Relaxed structures from a DFT study of Ge on Si's site at the 90° Shockley partial in Si (Fd-3m)

They can include metastable forms and reference structures, such as a clean host or a free molecule. Learned potentials proposed many of the starting structures, and made any amorphous part.

The defect in the dipole's cell (GeSi575, charge -2), relaxed in r2SCAN:
576
Lattice="18.8602 -18.9094 0.0129 21.0645 18.9094 -0.0214 0 0 15.3992" pbc="T T T"
Si 19.643 -16.149 0.018
Si 21.832 -15.346 0.019
Si 15.067 -12.997 0.015
Si 21.738 -12.989 0.014
Si 17.288 -12.203 0.017
Si 23.924 -12.158 0.012
Si 10.547 -9.859 0.014
Si 17.256 -9.839 0.013
Si 23.894 -9.816 0.008
Si 19.48 -9.052 0.011
Si 19.508 -6.693 0.011
Si 26.117 -6.693 0.001
Si 8.265 -5.88 0.01
Si 15.063 -5.899 0.005
Si 21.733 -5.899 0.008
Si 28.332 -5.928 0.023
Si 28.371 -3.581 0.031
Si 15.167 -3.536 0.005
Si 21.835 -3.541 0.008
Si 3.683 -2.756 0.02
Si 17.434 -2.757 0.005
Si 24.067 -2.747 0
Si 17.749 -0.412 0.013
Si 1.083 0.397 0.029
Si 19.98 0.401 -0.006
Si 20.279 2.746 0.006
Si 7.348 2.793 0.001
Si 13.761 2.887 0.017
Si 29.318 3.435 0.041
Si 22.522 3.549 0.005
Si 36.23 3.548 0.001
Si 15.973 3.596 0.007
Si 29.362 5.833 0.023
Si 16.029 5.933 0.01
Si 22.633 5.905 0.004
Si 18.24 6.705 0.003
Si 24.872 6.685 0.007
Si 31.603 6.654 -0.005
Si 11.646 9.061 -0.009
Si 18.256 9.052 0.005
Si 24.903 9.05 0.003
Si 13.853 9.822 0.026
Si 20.464 9.847 -0.001
Si 27.136 9.834 0.014
Si 20.426 12.203 -0.004
Si 27.111 12.209 0.001
Si 16.02 12.939 -0.011
Si 22.635 12.995 -0.005
Si 22.539 15.354 -0.007
Si 18.103 16.129 -0.011
Si 3.351 -0.397 0.08
Si 7.638 0.429 0.072
Si 13.825 12.156 0.058
Si 30.588 -2.853 0.159
Si 13.363 0.604 0.262
Si 31.126 -0.608 0.663
Si 11.149 0.614 1.255
Si 33.333 -0.602 1.662
Si 11.725 -3.429 1.806
Si 10.591 2.866 1.759
Si 16.323 -16.148 1.942
Si 18.524 -15.346 1.944
Si 18.42 -12.989 1.939
Si 25.027 -12.957 1.923
Si 13.896 -12.248 1.938
Si 20.628 -12.197 1.937
Si 13.892 -9.858 1.93
Si 20.591 -9.841 1.933
Si 27.186 -9.817 1.907
Si 16.128 -9.061 1.939
Si 29.405 -9.094 1.926
Si 9.431 -9.038 1.943
Si 22.799 -9.039 1.934
Si 29.395 -6.773 1.934
Si 16.161 -6.688 1.941
Si 22.821 -6.689 1.932
Si 9.438 -6.637 1.931
Si 18.403 -5.906 1.937
Si 25.036 -5.905 1.926
Si 11.685 -5.826 1.87
Si 25.12 -3.553 1.927
Si 4.839 -3.532 1.949
Si 18.51 -3.546 1.94
Si 33.742 -2.894 1.929
Si 14.057 -2.706 1.909
Si 20.754 -2.747 1.93
Si 21.047 -0.399 1.913
Si 27.59 -0.428 1.885
Si 23.309 0.398 1.863
Si 37.707 0.4 1.914
Si 16.988 2.749 1.937
Si 23.63 2.743 1.919
Si 4.081 2.763 1.934
Ge 32.72 3.383 1.928
Si 19.212 3.544 1.934
Si 25.915 3.498 1.915
Si 6.233 3.61 1.905
Si 12.728 3.724 1.922
Si 32.716 5.838 1.921
Si 19.314 5.898 1.93
Si 25.995 5.872 1.922
Si 12.745 6.032 1.931
Si 14.962 6.733 1.935
Si 21.536 6.698 1.928
Si 8.346 6.769 1.862
Si 28.271 9.031 1.938
Si 14.959 9.062 1.946
Si 21.566 9.057 1.927
Si 17.159 9.844 1.93
Si 23.789 9.849 1.926
Si 17.118 12.188 1.928
Si 23.761 12.213 1.924
Si 19.311 12.986 1.923
Si 25.985 13.011 1.927
Si 19.211 15.336 1.915
Si 21.397 16.143 1.916
Si 21.081 18.502 1.926
Si 31.59 -6.011 2.021
Si 27.337 -2.784 1.957
Si 7.064 -2.704 1.957
Si 14.546 -0.381 2.008
Si 4.483 0.415 2
Si 16.76 0.397 1.962
Si 30.337 2.637 2.033
Si 28.251 6.635 1.961
Si 31.567 -3.686 2.092
Si 6.798 -0.337 2.107
Si 29.786 0.333 2.322
Si 11.249 -0.345 3.463
Si 34.253 0.329 3.683
Si 9.479 3.683 3.694
Si 26.086 -9.065 3.839
Si 12.773 -9.03 3.847
Si 12.792 -6.634 3.825
Si 24.056 -2.753 3.848
Si 10.666 -2.65 3.753
Si 24.283 -0.401 3.824
Si 36.565 -0.421 3.786
Si 1.104 0.405 3.846
Si 26.497 0.377 3.779
Si 13.705 2.777 3.828
Si 22.534 3.544 3.846
Si 36.213 3.53 3.84
Si 22.642 5.905 3.848
Si 9.456 6.008 3.764
Si 24.884 6.688 3.844
Si 24.919 9.062 3.846
Si 20.417 12.193 3.848
Si 27.153 12.254 3.847
Si 22.625 12.986 3.846
Si 22.521 15.342 3.841
Si 18.106 16.142 3.839
Si 19.65 -16.146 3.869
Si 21.836 -15.341 3.87
Si 15.06 -13.012 3.859
Si 21.734 -12.99 3.862
Si 17.284 -12.215 3.861
Si 23.927 -12.191 3.857
Si 10.547 -9.865 3.866
Si 17.256 -9.851 3.859
Si 23.886 -9.848 3.855
Si 19.48 -9.06 3.858
Si 19.509 -6.701 3.857
Si 26.083 -6.737 3.85
Si 28.3 -6.036 3.855
Si 15.048 -5.873 3.864
Si 21.731 -5.901 3.856
Si 8.326 -5.802 3.864
Si 28.317 -3.728 3.864
Si 34.813 -3.612 3.88
Si 15.127 -3.5 3.87
Si 21.832 -3.547 3.852
Si 8.318 -3.388 3.854
Si 3.658 -2.765 3.864
Si 17.413 -2.746 3.866
Si 3.338 -0.404 3.87
Si 17.734 -0.401 3.922
Si 13.447 0.42 3.899
Si 19.997 0.396 3.873
Si 20.29 2.745 3.855
Si 26.98 2.703 3.879
Si 33.999 2.691 3.855
Si 7.304 2.894 3.857
Si 15.923 3.548 3.858
Si 29.358 5.826 3.916
Si 16.008 5.9 3.859
Si 31.603 6.645 3.859
Si 18.223 6.685 3.853
Si 11.651 6.771 3.852
Si 18.246 9.035 3.851
Si 11.64 9.091 3.859
Si 13.86 9.813 3.878
Si 20.454 9.837 3.852
Si 27.155 9.863 3.855
Si 13.839 12.137 3.91
Si 16.018 12.954 3.862
Si 30.454 -2.87 4.027
Si 29.309 3.428 3.985
Si 7.713 0.604 4.124
Si 29.894 -0.619 4.531
Si 9.919 0.606 5.123
Si 27.68 -0.608 5.524
Si 10.458 2.851 5.626
Si 11.716 -3.437 5.738
Si 33.407 -0.437 5.715
Si 37.696 0.394 5.705
Si 8.36 6.75 5.714
Si 21.102 18.509 5.743
Si 16.304 -16.155 5.789
Si 18.511 -15.356 5.794
Si 18.411 -12.998 5.79
Si 25.025 -12.942 5.796
Si 13.934 -12.21 5.784
Si 20.62 -12.206 5.788
Si 20.582 -9.85 5.786
Si 13.908 -9.835 5.771
Si 27.192 -9.826 5.76
Si 16.142 -9.052 5.782
Si 22.789 -9.055 5.78
Si 29.4 -9.065 5.794
Si 9.43 -9.042 5.792
Si 16.172 -6.687 5.778
Si 22.805 -6.709 5.782
Si 29.39 -6.742 5.803
Si 9.437 -6.644 5.787
Si 31.597 -6.003 5.844
Si 18.412 -5.908 5.781
Si 25.016 -5.937 5.776
Si 11.681 -5.833 5.763
Si 18.521 -3.552 5.78
Si 25.072 -3.6 5.778
Si 4.824 -3.549 5.78
Si 27.283 -2.891 5.769
Si 33.697 -2.799 5.785
Si 7.034 -2.707 5.771
Si 14.02 -2.699 5.819
Si 20.764 -2.75 5.779
Si 21.064 -0.404 5.792
Si 4.324 0.409 5.822
Si 16.601 0.404 5.845
Si 23.294 0.409 5.773
Si 16.977 2.743 5.785
Si 4.084 2.774 5.783
Si 23.608 2.754 5.782
Si 19.209 3.538 5.777
Si 25.873 3.535 5.782
Si 32.852 3.504 5.793
Si 6.242 3.632 5.8
Si 12.675 3.578 5.754
Si 12.713 5.924 5.762
Si 19.312 5.896 5.777
Si 25.981 5.898 5.78
Si 32.78 5.879 5.775
Si 14.928 6.69 5.784
Si 21.537 6.69 5.774
Si 28.232 6.67 5.81
Si 14.943 9.03 5.8
Si 21.566 9.049 5.774
Si 28.264 9.052 5.787
Si 17.151 9.813 5.777
Si 23.79 9.837 5.772
Si 17.122 12.155 5.773
Si 23.757 12.201 5.768
Si 19.307 12.985 5.772
Si 25.977 12.996 5.77
Si 19.215 15.342 5.767
Si 21.403 16.146 5.767
Si 31.57 -3.68 5.899
Si 6.533 -0.372 5.883
Si 14.282 -0.34 5.946
Si 30.628 2.677 5.889
Si 31.221 0.368 6.174
Si 9.824 -0.371 7.31
Si 26.762 0.338 7.54
Si 10.417 -2.68 7.596
Si 24.443 -0.407 7.64
Si 34.511 0.369 7.602
Si 9.476 3.675 7.586
Si 9.448 5.998 7.641
Si 19.645 -16.149 7.719
Si 21.833 -15.346 7.719
Si 15.067 -12.998 7.715
Si 21.738 -12.989 7.713
Si 17.288 -12.204 7.716
Si 23.924 -12.158 7.712
Si 10.549 -9.865 7.717
Si 17.255 -9.839 7.712
Si 23.895 -9.816 7.708
Si 12.78 -9.053 7.698
Si 19.479 -9.052 7.711
Si 26.103 -9.034 7.685
Si 12.812 -6.671 7.675
Si 19.508 -6.693 7.711
Si 26.117 -6.693 7.701
Si 8.265 -5.879 7.71
Si 15.063 -5.9 7.705
Si 21.733 -5.899 7.708
Si 28.332 -5.928 7.723
Si 28.371 -3.581 7.731
Si 34.804 -3.637 7.685
Si 8.193 -3.506 7.698
Si 15.167 -3.537 7.705
Si 21.835 -3.541 7.709
Si 3.683 -2.756 7.72
Si 17.433 -2.758 7.705
Si 24.067 -2.747 7.7
Si 17.749 -0.413 7.713
Si 36.721 -0.412 7.663
Si 1.084 0.397 7.729
Si 19.979 0.401 7.694
Si 20.279 2.746 7.707
Si 27.024 2.697 7.666
Si 34.012 2.705 7.718
Si 7.349 2.793 7.7
Si 13.761 2.887 7.717
Si 29.328 3.435 7.746
Si 22.521 3.549 7.706
Si 36.222 3.547 7.705
Si 15.972 3.596 7.707
Si 29.363 5.832 7.722
Si 16.029 5.933 7.709
Si 22.633 5.905 7.704
Si 31.607 6.645 7.699
Si 11.654 6.737 7.682
Si 18.24 6.705 7.703
Si 24.872 6.685 7.707
Si 11.646 9.061 7.691
Si 18.256 9.052 7.705
Si 24.903 9.05 7.703
Si 13.853 9.822 7.725
Si 20.464 9.847 7.699
Si 27.136 9.834 7.714
Si 20.425 12.203 7.697
Si 27.111 12.209 7.701
Si 16.02 12.938 7.689
Si 22.634 12.996 7.695
Si 22.539 15.354 7.693
Si 18.101 16.132 7.689
Si 3.351 -0.397 7.78
Si 7.638 0.43 7.771
Si 13.825 12.156 7.758
Si 30.587 -2.854 7.859
Si 13.363 0.604 7.962
Si 31.126 -0.609 8.362
Si 11.149 0.614 8.955
Si 33.332 -0.607 9.361
Si 11.725 -3.429 9.505
Si 10.591 2.866 9.459
Si 16.323 -16.147 9.642
Si 18.525 -15.345 9.644
Si 18.421 -12.989 9.638
Si 25.027 -12.957 9.622
Si 13.892 -12.256 9.638
Si 20.628 -12.196 9.636
Si 13.889 -9.864 9.63
Si 20.591 -9.841 9.633
Si 27.186 -9.817 9.606
Si 16.126 -9.064 9.639
Si 29.405 -9.095 9.626
Si 9.432 -9.04 9.643
Si 22.799 -9.038 9.634
Si 29.395 -6.774 9.633
Si 16.16 -6.69 9.641
Si 22.822 -6.688 9.632
Si 9.438 -6.638 9.63
Si 18.402 -5.908 9.637
Si 25.037 -5.904 9.626
Si 11.685 -5.826 9.569
Si 25.122 -3.551 9.627
Si 4.839 -3.532 9.649
Si 18.51 -3.547 9.639
Si 33.741 -2.898 9.628
Si 14.057 -2.706 9.608
Si 20.754 -2.748 9.63
Si 21.047 -0.399 9.613
Si 27.598 -0.423 9.586
Si 23.309 0.398 9.563
Si 37.707 0.401 9.614
Si 16.988 2.749 9.637
Si 23.631 2.743 9.619
Si 4.083 2.763 9.633
Si 32.727 3.386 9.63
Si 19.211 3.544 9.633
Si 25.917 3.498 9.615
Si 6.235 3.61 9.605
Si 12.728 3.724 9.621
Si 32.718 5.801 9.621
Si 19.313 5.898 9.629
Si 25.996 5.871 9.621
Si 12.745 6.032 9.63
Si 14.962 6.733 9.634
Si 21.535 6.699 9.628
Si 8.346 6.769 9.562
Si 28.271 9.03 9.638
Si 14.959 9.062 9.646
Si 21.566 9.057 9.627
Si 17.16 9.843 9.629
Si 23.789 9.849 9.626
Si 17.119 12.187 9.627
Si 23.761 12.213 9.623
Si 19.311 12.987 9.622
Si 25.985 13.011 9.626
Si 19.21 15.338 9.614
Si 21.396 16.143 9.615
Si 21.081 18.502 9.625
Si 31.589 -6.012 9.721
Si 27.34 -2.78 9.657
Si 7.063 -2.703 9.656
Si 14.546 -0.381 9.707
Si 4.484 0.415 9.7
Si 16.76 0.397 9.661
Si 30.379 2.647 9.732
Si 28.253 6.634 9.66
Si 31.566 -3.687 9.791
Si 6.798 -0.337 9.807
Si 29.796 0.342 10.022
Si 11.249 -0.345 11.163
Si 34.247 0.334 11.377
Si 9.479 3.683 11.394
Si 26.086 -9.065 11.539
Si 12.773 -9.032 11.546
Si 12.792 -6.635 11.524
Si 24.056 -2.753 11.547
Si 10.666 -2.649 11.453
Si 24.284 -0.4 11.523
Si 36.562 -0.418 11.484
Si 1.105 0.405 11.545
Si 26.498 0.378 11.477
Si 33.981 2.702 11.524
Si 13.705 2.777 11.527
Si 22.533 3.544 11.544
Si 36.207 3.53 11.535
Si 22.642 5.905 11.548
Si 9.456 6.008 11.464
Si 24.884 6.688 11.543
Si 24.919 9.062 11.545
Si 20.417 12.193 11.547
Si 27.153 12.254 11.546
Si 22.624 12.986 11.546
Si 22.521 15.343 11.54
Si 18.104 16.144 11.538
Si 19.652 -16.145 11.567
Si 21.837 -15.34 11.569
Si 15.06 -13.013 11.558
Si 21.734 -12.99 11.562
Si 17.284 -12.215 11.561
Si 23.927 -12.191 11.557
Si 10.548 -9.87 11.563
Si 17.256 -9.851 11.559
Si 23.886 -9.847 11.555
Si 19.479 -9.06 11.558
Si 19.509 -6.701 11.556
Si 26.083 -6.737 11.55
Si 28.3 -6.036 11.554
Si 15.048 -5.874 11.563
Si 21.731 -5.901 11.555
Si 8.326 -5.801 11.563
Si 28.317 -3.728 11.563
Si 34.813 -3.614 11.579
Si 15.127 -3.5 11.569
Si 21.832 -3.547 11.551
Si 8.318 -3.387 11.553
Si 3.658 -2.765 11.564
Si 17.413 -2.746 11.565
Si 3.338 -0.404 11.57
Si 17.734 -0.401 11.622
Si 13.447 0.42 11.599
Si 19.996 0.396 11.572
Si 20.289 2.745 11.554
Si 26.987 2.703 11.576
Si 7.304 2.894 11.557
Si 15.922 3.548 11.558
Si 29.359 5.825 11.615
Si 16.008 5.9 11.559
Si 31.606 6.637 11.554
Si 18.223 6.685 11.553
Si 11.651 6.77 11.551
Si 18.246 9.035 11.55
Si 11.64 9.091 11.559
Si 13.86 9.813 11.578
Si 20.454 9.838 11.551
Si 27.155 9.862 11.554
Si 13.839 12.137 11.61
Si 16.019 12.953 11.562
Si 30.454 -2.869 11.726
Si 29.319 3.427 11.679
Si 7.713 0.604 11.823
Si 29.895 -0.616 12.23
Si 9.919 0.606 12.823
Si 27.681 -0.607 13.223
Si 10.458 2.851 13.326
Si 11.716 -3.437 13.438
Si 33.406 -0.437 13.41
Si 37.696 0.394 13.404
Si 8.36 6.75 13.414
Si 21.102 18.509 13.442
Si 16.304 -16.155 13.483
Si 18.511 -15.356 13.49
Si 18.411 -12.998 13.489
Si 25.025 -12.942 13.496
Si 13.935 -12.209 13.483
Si 20.62 -12.206 13.488
Si 20.582 -9.85 13.486
Si 13.909 -9.835 13.47
Si 27.192 -9.826 13.459
Si 16.142 -9.052 13.481
Si 22.79 -9.055 13.479
Si 29.4 -9.065 13.494
Si 9.43 -9.042 13.487
Si 16.172 -6.687 13.478
Si 22.805 -6.708 13.481
Si 29.39 -6.742 13.502
Si 9.437 -6.644 13.484
Si 31.597 -6.003 13.544
Si 18.412 -5.908 13.48
Si 25.016 -5.936 13.475
Si 11.681 -5.833 13.462
Si 18.521 -3.552 13.479
Si 25.072 -3.6 13.478
Si 4.824 -3.549 13.479
Si 27.284 -2.891 13.468
Si 33.697 -2.799 13.482
Si 7.034 -2.707 13.47
Si 14.02 -2.699 13.518
Si 20.764 -2.749 13.478
Si 21.064 -0.404 13.49
Si 4.324 0.409 13.521
Si 16.601 0.404 13.545
Si 23.294 0.409 13.471
Si 16.977 2.743 13.484
Si 4.084 2.774 13.482
Si 23.608 2.755 13.479
Si 19.209 3.538 13.476
Si 25.872 3.535 13.477
Si 32.852 3.505 13.479
Si 6.242 3.632 13.5
Si 12.675 3.578 13.454
Si 12.713 5.924 13.462
Si 19.312 5.896 13.476
Si 25.981 5.898 13.479
Si 32.78 5.88 13.475
Si 14.928 6.69 13.484
Si 21.537 6.69 13.473
Si 28.232 6.67 13.509
Si 14.943 9.03 13.499
Si 21.566 9.049 13.473
Si 28.264 9.052 13.486
Si 17.151 9.813 13.476
Si 23.79 9.837 13.472
Si 17.122 12.155 13.473
Si 23.757 12.201 13.468
Si 19.307 12.985 13.471
Si 25.977 12.996 13.47
Si 19.215 15.342 13.465
Si 21.403 16.146 13.466
Si 31.569 -3.68 13.598
Si 6.533 -0.372 13.583
Si 14.282 -0.34 13.645
Si 30.628 2.677 13.589
Si 31.221 0.368 13.874
Si 9.824 -0.371 15.01
Si 26.761 0.337 15.238
Si 10.417 -2.68 15.296
Si 24.441 -0.407 15.339
Si 34.516 0.361 15.295
Si 9.475 3.675 15.286
Si 9.448 5.999 15.34
Si 12.781 -9.052 15.397
Si 26.103 -9.034 15.385
Si 12.812 -6.67 15.374
Si 34.803 -3.634 15.384
Si 8.193 -3.506 15.398
Si 36.725 -0.416 15.361
Si 27.017 2.697 15.362
Si 34.031 2.694 15.384
Si 11.654 6.738 15.382
